Relaxed structures: V9Ir

Films of V9Ir with (100) faces were cut to different thicknesses. Each has the bulk's composition, and bare surfaces. Indices refer to the conventional cell of the ordered crystal (C2/m). On the cubic axes of the simpler crystal in which V and Ir aren't told apart, (100) is of the type {211}. The in-plane lattice was held at the bulk's, and all atoms relaxed.

The (100) surface of V9Ir (C2/m), 6.0 Å film, spin-polarized, relaxed in PBEsol:
10
Lattice="4.2069 0 0 0 5.1227 0 0 0 17.873" pbc="T T F"
V 2.103 5.08 6.616
V 2.103 2.408 6.657
V 0 0.897 7.704
V 0 3.43 7.699
V 2.103 1.743 8.936
Ir 2.103 4.305 8.936
V 0 0.057 10.174
V 0 2.59 10.169
V 2.103 1.079 11.216
V 2.103 3.529 11.257

The (100) surface of V9Ir (C2/m), 12.0 Å film, relaxed in PBEsol:
20
Lattice="4.2069 0 0 0 5.1227 0 0 0 23.8771" pbc="T T F"
V 2.103 2.451 6.667
V 2.103 5.004 6.655
V 0 0.837 7.712
V 0 3.389 7.711
V 2.103 1.717 8.902
Ir 2.103 4.268 8.958
V 0 0.031 10.149
V 0 2.572 10.15
V 2.103 0.894 11.358
V 2.103 3.442 11.406
V 0 1.789 12.471
V 0 4.337 12.519
V 2.103 0.077 13.728
V 2.103 2.659 13.727
Ir 0 0.962 14.919
V 0 3.514 14.975
V 2.103 1.841 16.166
V 2.103 4.393 16.166
V 0 0.226 17.222
V 0 2.779 17.21

The (100) surface of V9Ir (C2/m), 18.0 Å film, relaxed in PBEsol:
30
Lattice="4.2069 0 0 0 5.1227 0 0 0 29.8813" pbc="T T F"
V 2.103 5.016 6.648
V 2.103 2.458 6.669
V 0 0.841 7.712
V 0 3.392 7.704
V 2.103 1.714 8.903
Ir 2.103 4.268 8.954
V 0 2.562 10.149
V 0 0.027 10.155
V 2.103 0.89 11.355
V 2.103 3.433 11.394
V 0 1.758 12.501
V 0 4.314 12.509
V 2.103 0.038 13.729
V 2.103 2.633 13.742
Ir 0 0.926 14.941
V 0 3.487 14.941
V 2.103 4.341 16.139
V 2.103 1.813 16.152
V 0 0.093 17.381
V 0 2.659 17.373
V 2.103 0.961 18.526
V 2.103 3.541 18.488
V 0 1.824 19.726
V 0 4.411 19.732
Ir 2.103 2.706 20.927
V 2.103 0.137 20.978
V 0 1.01 22.169
V 0 3.582 22.177
V 2.103 1.958 23.234
V 2.103 4.515 23.212
